Relaxed structures from a DFT study of these cases:
- the reaction Fe* + Hacac(g) → Fe(acac)* + H* (on O) at a top Fe atom (originally bonded to 5 O) on bare α-Fe2O3(01-12)
- a top Fe atom (originally bonded to 5 O) carrying 1 acac (the surface has 1 H on its O atoms) on bare α-Fe2O3(01-12)

They can include metastable forms and reference structures, such as a clean host or a free molecule. Learned potentials proposed many of the starting structures, and made any amorphous part.

A slab (60 Fe and 90 O atoms), relaxed in r2SCAN+rVV10 with the first 50 atoms held:
150
Lattice="11.3597 0 0 0.7456 11.8824 0 0 0 30" pbc="T T F"
O 6.756 0.322 6.004
O 8.846 2.264 6
O 2.361 2.699 6.004
O 4.451 4.641 6
O 9.326 5.075 6.004
O 11.416 7.017 6
O 4.932 7.452 6.004
O 7.021 9.393 6
O 11.896 9.828 6.004
O 2.627 11.77 6
Fe 8.543 0.451 6.428
Fe 1.007 1.45 6.427
Fe 4.148 2.827 6.428
Fe 7.972 3.827 6.427
Fe 11.113 5.204 6.428
Fe 3.577 6.203 6.427
Fe 6.718 7.58 6.428
Fe 10.542 8.58 6.427
Fe 2.323 9.957 6.428
Fe 6.147 10.956 6.427
O 10.634 0.677 7.007
O 4.448 0.952 7.003
O 6.24 3.054 7.007
O 11.413 3.328 7.003
O 1.845 5.43 7.007
O 7.018 5.705 7.003
O 8.81 7.807 7.007
O 2.623 8.081 7.003
O 4.415 10.183 7.007
O 9.588 10.458 7.003
Fe 2.974 0.043 7.816
Fe 6.285 1.32 7.816
Fe 9.939 2.419 7.816
Fe 1.891 3.697 7.816
Fe 5.544 4.796 7.816
Fe 8.855 6.073 7.816
Fe 1.149 7.172 7.816
Fe 4.461 8.45 7.816
Fe 8.114 9.549 7.816
Fe 11.426 10.826 7.816
O 8.187 1.076 8.26
O 1.725 1.498 8.261
O 3.792 3.453 8.26
O 8.69 3.874 8.261
O 10.757 5.829 8.26
O 4.295 6.251 8.261
O 6.363 8.206 8.26
O 11.26 8.627 8.261
O 1.968 10.582 8.26
O 6.865 11.004 8.261
O 5.607 1.516 9.607
O 10.471 1.956 9.609
O 1.211 3.891 9.607
O 6.076 4.333 9.609
O 8.176 6.268 9.606
O 1.681 6.708 9.608
O 3.781 8.645 9.606
O 8.646 9.085 9.608
O 10.747 11.022 9.607
O 4.252 11.462 9.608
Fe 8.851 0.635 9.985
Fe 0.993 1.815 9.985
Fe 4.457 3.012 9.985
Fe 7.958 4.192 9.986
Fe 11.421 5.389 9.985
Fe 3.563 6.568 9.986
Fe 7.028 7.764 9.985
Fe 10.527 8.945 9.986
Fe 2.632 10.141 9.984
Fe 6.133 11.321 9.985
O 1.138 0.053 10.752
O 2.905 2.169 10.753
O 8.102 2.431 10.753
O 9.869 4.545 10.752
O 3.707 4.807 10.752
O 5.475 6.922 10.753
O 10.672 7.183 10.752
O 1.08 9.299 10.753
O 6.278 9.56 10.752
O 8.045 11.674 10.752
Fe 3.049 0.408 11.519
Fe 6.549 1.59 11.521
Fe 10.015 2.784 11.52
Fe 2.154 3.966 11.52
Fe 5.62 5.161 11.52
Fe 9.12 6.341 11.521
Fe 1.225 7.538 11.519
Fe 4.726 8.717 11.52
Fe 8.19 9.914 11.52
Fe 11.69 11.094 11.52
O 4.931 0.267 11.895
O 9.795 0.707 11.897
O 0.536 2.643 11.896
O 5.4 3.084 11.897
O 7.501 5.02 11.895
O 1.005 5.461 11.898
O 3.106 7.396 11.895
O 7.971 7.838 11.897
O 10.072 9.773 11.895
O 3.576 10.213 11.896
O 2.318 0.725 13.243
O 7.215 1.148 13.244
O 9.284 3.103 13.244
O 2.819 3.523 13.244
O 4.888 5.478 13.243
O 9.782 5.902 13.246
O 0.493 7.854 13.244
O 5.389 8.277 13.244
O 7.459 10.231 13.244
O 0.996 10.653 13.244
Fe 9.116 0.902 13.69
Fe 1.071 2.178 13.687
Fe 4.72 3.279 13.69
Fe 8.035 4.556 13.689
Fe 11.685 5.658 13.689
Fe 3.639 6.933 13.688
Fe 7.29 8.033 13.689
Fe 10.605 9.308 13.688
Fe 2.896 10.407 13.687
Fe 6.21 11.685 13.688
O 10.955 1.271 14.501
O 4.768 1.545 14.498
O 6.56 3.648 14.5
O 0.374 3.924 14.498
O 2.164 6.025 14.502
O 7.339 6.3 14.498
O 9.129 8.401 14.501
O 2.944 8.676 14.499
O 4.735 10.779 14.5
O 9.908 11.052 14.497
Fe 3.036 0.771 15.078
Fe 6.859 1.773 15.076
Fe 10.003 3.149 15.077
Fe 2.463 4.15 15.077
Fe 5.607 5.525 15.077
Fe 9.428 6.526 15.079
Fe 1.211 7.902 15.078
Fe 5.032 8.902 15.077
Fe 8.177 10.277 15.079
Fe 12 11.278 15.077
O 8.646 1.901 15.498
O 2.163 2.335 15.505
O 4.251 4.277 15.499
O 9.127 4.711 15.503
O 11.214 6.655 15.502
O 4.732 7.087 15.503
O 6.82 9.03 15.5
O 11.697 9.465 15.507
O 2.427 11.406 15.5
O 7.304 11.841 15.503

A slab (5 C, 60 Fe, 8 H and 92 O atoms), relaxed in r2SCAN+rVV10 with the first 50 atoms held:
165
Lattice="11.3597 0 0 0.7456 11.8824 0 0 0 30" pbc="T T F"
O 6.756 0.322 6.004
O 8.846 2.264 6
O 2.361 2.699 6.004
O 4.451 4.641 6
O 9.326 5.075 6.004
O 11.416 7.017 6
O 4.932 7.452 6.004
O 7.021 9.393 6
O 11.896 9.828 6.004
O 2.627 11.77 6
Fe 8.543 0.451 6.428
Fe 1.007 1.45 6.427
Fe 4.148 2.827 6.428
Fe 7.972 3.827 6.427
Fe 11.113 5.204 6.428
Fe 3.577 6.203 6.427
Fe 6.718 7.58 6.428
Fe 10.542 8.58 6.427
Fe 2.323 9.957 6.428
Fe 6.147 10.956 6.427
O 10.634 0.677 7.007
O 4.448 0.952 7.003
O 6.24 3.054 7.007
O 11.413 3.328 7.003
O 1.845 5.43 7.007
O 7.018 5.705 7.003
O 8.81 7.807 7.007
O 2.623 8.081 7.003
O 4.415 10.183 7.007
O 9.588 10.458 7.003
Fe 2.974 0.043 7.816
Fe 6.285 1.32 7.816
Fe 9.939 2.419 7.816
Fe 1.891 3.697 7.816
Fe 5.544 4.796 7.816
Fe 8.855 6.073 7.816
Fe 1.149 7.172 7.816
Fe 4.461 8.45 7.816
Fe 8.114 9.549 7.816
Fe 11.426 10.826 7.816
O 8.187 1.076 8.26
O 1.725 1.498 8.261
O 3.792 3.453 8.26
O 8.69 3.874 8.261
O 10.757 5.829 8.26
O 4.295 6.251 8.261
O 6.363 8.206 8.26
O 11.26 8.627 8.261
O 1.968 10.582 8.26
O 6.865 11.004 8.261
O 5.606 1.513 9.61
O 10.474 1.958 9.605
O 1.213 3.894 9.608
O 6.074 4.333 9.609
O 8.173 6.265 9.602
O 1.68 6.706 9.609
O 3.785 8.645 9.607
O 8.642 9.088 9.607
O 10.746 11.022 9.604
O 4.257 11.463 9.609
Fe 8.849 0.636 9.984
Fe 0.998 1.812 9.988
Fe 4.453 3.014 9.986
Fe 7.957 4.191 9.986
Fe 11.419 5.389 9.985
Fe 3.563 6.567 9.983
Fe 7.035 7.764 9.98
Fe 10.518 8.943 9.984
Fe 2.632 10.14 9.985
Fe 6.139 11.321 9.988
O 1.143 0.051 10.749
O 8.099 2.428 10.75
O 1.079 9.293 10.749
O 2.907 2.17 10.754
O 9.867 4.545 10.752
O 3.704 4.809 10.752
O 5.475 6.925 10.753
O 10.665 7.181 10.751
O 6.281 9.564 10.764
O 8.047 11.672 10.765
Fe 3.073 0.411 11.515
Fe 6.541 1.587 11.524
Fe 10.017 2.786 11.509
Fe 2.142 3.981 11.522
Fe 5.628 5.161 11.515
Fe 9.122 6.331 11.534
Fe 1.216 7.527 11.515
Fe 4.732 8.714 11.518
Fe 11.691 11.091 11.507
Fe 8.181 9.925 11.553
O 4.946 0.258 11.916
O 9.803 0.71 11.881
O 0.538 2.645 11.891
O 5.4 3.088 11.895
O 7.501 5.026 11.901
O 0.989 5.468 11.912
O 3.101 7.395 11.887
O 7.968 7.838 11.871
O 10.069 9.775 11.886
O 3.583 10.21 11.893
O 2.325 0.717 13.242
O 7.223 1.144 13.237
O 9.286 3.093 13.239
O 2.815 3.523 13.239
O 4.885 5.48 13.235
O 11.842 7.849 13.236
O 1.006 10.652 13.225
O 9.735 5.9 13.271
O 5.393 8.278 13.253
O 7.464 10.164 13.329
Fe 7.33 8.062 13.648
Fe 9.121 0.931 13.662
Fe 1.079 2.189 13.68
Fe 4.724 3.277 13.688
Fe 8.076 4.601 13.703
Fe 11.586 5.674 13.707
Fe 3.615 6.897 13.657
Fe 10.593 9.291 13.673
Fe 2.893 10.444 13.664
Fe 6.254 11.634 13.718
O 10.966 1.279 14.492
O 4.766 1.55 14.492
O 6.569 3.67 14.493
O 0.374 3.925 14.498
O 2.157 6.026 14.5
O 7.321 6.34 14.525
O 9.11 8.422 14.464
O 2.944 8.675 14.485
O 4.744 10.761 14.513
O 9.957 11.082 14.458
Fe 4.901 8.87 15.034
Fe 12.003 11.283 15.05
Fe 3.047 0.783 15.072
Fe 6.858 1.793 15.06
Fe 10.008 3.135 15.073
Fe 2.455 4.161 15.06
Fe 5.609 5.524 15.065
Fe 1.203 7.886 15.065
Fe 9.34 6.581 15.323
Fe 8.34 10.341 15.263
O 8.646 1.887 15.505
O 2.167 2.34 15.505
O 4.246 4.281 15.49
O 9.124 4.685 15.497
O 11.213 6.64 15.483
O 4.727 7.078 15.533
O 11.7 9.46 15.483
O 2.428 11.411 15.497
O 7.287 11.863 15.472
O 6.765 9.017 15.644
H 7.083 8.402 16.325
O 8.815 7.245 17.095
O 8.957 10.006 17.056
H 10.547 11.853 17.455
C 9.955 9.832 17.81
H 10.674 5.502 17.891
C 9.704 7.373 18.018
H 11.863 10.794 18.08
C 10.799 11.034 18.133
C 10.264 8.592 18.393
C 10.178 6.104 18.658
H 9.315 5.531 19.003
H 11.059 8.572 19.127
H 10.588 11.371 19.151
H 10.865 6.279 19.483

A slab (5 C, 60 Fe, 8 H and 92 O atoms), relaxed in r2SCAN+rVV10 with the first 50 atoms held:
165
Lattice="11.3597 0 0 0.7456 11.8824 0 0 0 30" pbc="T T F"
O 6.756 0.322 6.004
O 8.846 2.264 6
O 2.361 2.699 6.004
O 4.451 4.641 6
O 9.326 5.075 6.004
O 11.416 7.017 6
O 4.932 7.452 6.004
O 7.021 9.393 6
O 11.896 9.828 6.004
O 2.627 11.77 6
Fe 8.543 0.451 6.428
Fe 1.007 1.45 6.427
Fe 4.148 2.827 6.428
Fe 7.972 3.827 6.427
Fe 11.113 5.204 6.428
Fe 3.577 6.203 6.427
Fe 6.718 7.58 6.428
Fe 10.542 8.58 6.427
Fe 2.323 9.957 6.428
Fe 6.147 10.956 6.427
O 10.634 0.677 7.007
O 4.448 0.952 7.003
O 6.24 3.054 7.007
O 11.413 3.328 7.003
O 1.845 5.43 7.007
O 7.018 5.705 7.003
O 8.81 7.807 7.007
O 2.623 8.081 7.003
O 4.415 10.183 7.007
O 9.588 10.458 7.003
Fe 2.974 0.043 7.816
Fe 6.285 1.32 7.816
Fe 9.939 2.419 7.816
Fe 1.891 3.697 7.816
Fe 5.544 4.796 7.816
Fe 8.855 6.073 7.816
Fe 1.149 7.172 7.816
Fe 4.461 8.45 7.816
Fe 8.114 9.549 7.816
Fe 11.426 10.826 7.816
O 8.187 1.076 8.26
O 1.725 1.498 8.261
O 3.792 3.453 8.26
O 8.69 3.874 8.261
O 10.757 5.829 8.26
O 4.295 6.251 8.261
O 6.363 8.206 8.26
O 11.26 8.627 8.261
O 1.968 10.582 8.26
O 6.865 11.004 8.261
O 5.605 1.511 9.607
O 10.475 1.956 9.607
O 1.215 3.894 9.605
O 6.077 4.332 9.607
O 8.176 6.272 9.607
O 1.68 6.713 9.609
O 3.78 8.649 9.608
O 8.643 9.081 9.604
O 10.751 11.02 9.606
O 4.251 11.461 9.614
Fe 8.855 0.627 9.985
Fe 0.996 1.806 9.989
Fe 4.458 3.007 9.983
Fe 7.96 4.187 9.985
Fe 11.419 5.388 9.982
Fe 3.563 6.573 9.983
Fe 7.023 7.768 9.987
Fe 10.521 8.953 9.981
Fe 2.628 10.147 9.988
Fe 6.137 11.32 9.986
O 8.099 2.426 10.748
O 9.868 4.547 10.748
O 3.709 4.809 10.747
O 1.134 0.052 10.765
O 2.908 2.163 10.754
O 5.471 6.924 10.751
O 10.675 7.186 10.752
O 1.081 9.304 10.766
O 6.273 9.56 10.755
O 8.048 11.668 10.752
Fe 3.072 0.394 11.529
Fe 6.543 1.578 11.52
Fe 10.01 2.782 11.514
Fe 2.161 3.963 11.505
Fe 5.623 5.162 11.507
Fe 9.113 6.352 11.512
Fe 1.218 7.543 11.516
Fe 4.713 8.735 11.519
Fe 8.178 9.912 11.535
Fe 11.703 11.093 11.554
O 4.948 0.256 11.91
O 9.798 0.709 11.889
O 0.538 2.651 11.885
O 5.402 3.084 11.891
O 7.499 5.026 11.889
O 1.006 5.457 11.889
O 3.099 7.396 11.891
O 7.972 7.843 11.904
O 10.071 9.77 11.871
O 3.56 10.219 11.916
O 2.31 0.726 13.234
O 7.22 1.139 13.235
O 9.276 3.124 13.226
O 2.819 3.526 13.24
O 4.893 5.472 13.237
O 9.782 5.904 13.238
O 5.373 8.271 13.242
O 11.851 7.852 13.254
O 7.484 10.189 13.272
O 0.933 10.62 13.332
Fe 10.605 9.359 13.648
Fe 9.105 0.882 13.676
Fe 1.096 2.194 13.665
Fe 4.729 3.278 13.682
Fe 8.025 4.572 13.681
Fe 11.669 5.633 13.657
Fe 3.677 6.94 13.662
Fe 7.301 8.095 13.707
Fe 2.825 10.419 13.713
Fe 6.274 11.613 13.707
O 10.957 1.328 14.458
O 4.775 1.549 14.487
O 6.56 3.654 14.497
O 0.382 3.931 14.496
O 2.166 6.027 14.492
O 7.348 6.321 14.495
O 9.171 8.41 14.531
O 2.921 8.675 14.504
O 4.738 10.776 14.497
O 9.935 11.047 14.463
Fe 9.996 3.155 15.044
Fe 1.261 7.776 15.039
Fe 3.067 0.765 15.052
Fe 6.848 1.766 15.06
Fe 2.474 4.143 15.073
Fe 5.615 5.536 15.073
Fe 9.424 6.532 15.067
Fe 5.013 8.913 15.07
Fe 8.266 10.239 15.323
Fe 11.962 11.452 15.265
O 8.643 1.899 15.476
O 2.173 2.325 15.5
O 4.254 4.286 15.503
O 9.129 4.714 15.505
O 11.21 6.645 15.528
O 4.719 7.088 15.498
O 6.795 9.018 15.495
O 2.453 11.405 15.468
O 7.291 11.839 15.487
O 11.717 9.411 15.649
H 11.024 9.34 16.326
O 9.114 10.157 17.095
O 11.344 11.799 17.054
H 11.28 2.25 17.473
C 9.901 0.653 17.808
H 6.639 10.72 17.893
C 8.732 10.971 18.017
C 10.44 2.019 18.133
H 9.659 2.778 18.052
C 8.695 0.228 18.389
C 7.415 10.666 18.662
H 7.426 9.638 19.03
H 8.24 0.882 19.122
H 10.81 2.037 19.162
H 7.174 11.349 19.473

A slab (5 C, 60 Fe, 8 H and 92 O atoms), relaxed in r2SCAN+rVV10 with the first 50 atoms held:
165
Lattice="11.3597 0 0 0.7456 11.8824 0 0 0 30" pbc="T T F"
O 6.756 0.322 6.004
O 8.846 2.264 6
O 2.361 2.699 6.004
O 4.451 4.641 6
O 9.326 5.075 6.004
O 11.416 7.017 6
O 4.932 7.452 6.004
O 7.021 9.393 6
O 11.896 9.828 6.004
O 2.627 11.77 6
Fe 8.543 0.451 6.428
Fe 1.007 1.45 6.427
Fe 4.148 2.827 6.428
Fe 7.972 3.827 6.427
Fe 11.113 5.204 6.428
Fe 3.577 6.203 6.427
Fe 6.718 7.58 6.428
Fe 10.542 8.58 6.427
Fe 2.323 9.957 6.428
Fe 6.147 10.956 6.427
O 10.634 0.677 7.007
O 4.448 0.952 7.003
O 6.24 3.054 7.007
O 11.413 3.328 7.003
O 1.845 5.43 7.007
O 7.018 5.705 7.003
O 8.81 7.807 7.007
O 2.623 8.081 7.003
O 4.415 10.183 7.007
O 9.588 10.458 7.003
Fe 2.974 0.043 7.816
Fe 6.285 1.32 7.816
Fe 9.939 2.419 7.816
Fe 1.891 3.697 7.816
Fe 5.544 4.796 7.816
Fe 8.855 6.073 7.816
Fe 1.149 7.172 7.816
Fe 4.461 8.45 7.816
Fe 8.114 9.549 7.816
Fe 11.426 10.826 7.816
O 8.187 1.076 8.26
O 1.725 1.498 8.261
O 3.792 3.453 8.26
O 8.69 3.874 8.261
O 10.757 5.829 8.26
O 4.295 6.251 8.261
O 6.363 8.206 8.26
O 11.26 8.627 8.261
O 1.968 10.582 8.26
O 6.865 11.004 8.261
O 5.607 1.512 9.61
O 10.478 1.968 9.603
O 1.214 3.898 9.607
O 6.075 4.334 9.606
O 8.176 6.271 9.611
O 1.674 6.712 9.61
O 3.777 8.645 9.606
O 8.646 9.08 9.611
O 10.743 11.012 9.6
O 4.262 11.465 9.613
Fe 8.849 0.619 9.977
Fe 1.006 1.793 9.991
Fe 4.455 3.011 9.981
Fe 7.955 4.186 9.984
Fe 11.42 5.401 9.983
Fe 3.553 6.58 9.982
Fe 7.025 7.772 9.988
Fe 10.523 8.955 9.986
Fe 2.641 10.146 9.985
Fe 6.147 11.303 9.994
O 3.705 4.813 10.745
O 6.269 9.547 10.74
O 1.145 0.045 10.753
O 2.909 2.165 10.754
O 8.098 2.425 10.758
O 9.868 4.555 10.75
O 5.47 6.927 10.753
O 10.666 7.191 10.757
O 1.083 9.301 10.759
O 8.05 11.66 10.758
Fe 3.101 0.399 11.523
Fe 6.524 1.568 11.513
Fe 10.029 2.805 11.474
Fe 2.146 3.974 11.494
Fe 5.625 5.17 11.497
Fe 9.102 6.366 11.525
Fe 1.203 7.549 11.533
Fe 4.733 8.713 11.542
Fe 8.193 9.892 11.549
Fe 11.71 11.059 11.545
O 9.817 0.707 11.827
O 4.967 0.25 11.931
O 0.535 2.648 11.891
O 5.398 3.086 11.883
O 7.501 5.018 11.888
O 0.998 5.463 11.897
O 3.092 7.398 11.89
O 7.967 7.843 11.922
O 10.079 9.788 11.923
O 3.586 10.218 11.901
O 2.341 0.731 13.238
O 2.798 3.53 13.234
O 4.878 5.466 13.224
O 9.774 5.837 13.243
O 11.819 7.862 13.247
O 7.43 10.144 13.248
O 7.205 1.127 13.255
O 9.262 3.042 13.263
O 5.377 8.272 13.264
O 1.009 10.709 13.265
Fe 9.133 0.977 13.536
Fe 4.69 3.317 13.646
Fe 1.1 2.193 13.675
Fe 8.054 4.585 13.672
Fe 11.677 5.648 13.687
Fe 3.619 6.905 13.663
Fe 2.872 10.462 13.673
Fe 6.37 11.564 13.741
Fe 7.357 8.189 13.783
Fe 10.517 9.325 13.765
O 10.947 1.334 14.474
O 4.798 1.579 14.486
O 6.57 3.69 14.472
O 0.377 3.923 14.512
O 2.147 6.021 14.492
O 7.348 6.327 14.516
O 9.168 8.295 14.485
O 2.914 8.699 14.484
O 4.774 10.796 14.516
O 9.969 11.189 14.464
Fe 3.104 0.778 15.048
Fe 6.747 1.866 15.022
Fe 1.18 7.907 15.05
Fe 4.874 8.886 15.035
Fe 10.025 3.109 15.08
Fe 2.468 4.151 15.085
Fe 5.618 5.554 15.05
Fe 9.416 6.484 15.077
Fe 12.022 11.353 15.16
O 2.189 2.329 15.497
O 4.261 4.283 15.483
O 9.132 4.657 15.518
O 11.205 6.641 15.523
O 4.658 7.06 15.482
O 11.674 9.481 15.47
O 2.475 11.422 15.507
O 6.572 0.054 15.629
O 8.579 1.808 15.638
O 6.665 8.893 15.662
H 7.089 9.73 15.899
Fe 9.119 11.698 16.057
O 10.993 11.813 17.02
O 8.822 10.16 17.21
H 2.137 11.419 17.823
H 9.874 7.415 17.857
H 8.156 7.914 17.896
C 9.571 9.503 17.993
C 11.418 11.125 18.04
C 9.147 8.102 18.307
C 10.758 10.018 18.544
C 1.374 11.555 18.596
H 0.594 0.741 18.818
H 11.249 9.444 19.318
H 9.158 7.916 19.382
H 1.646 10.996 19.489
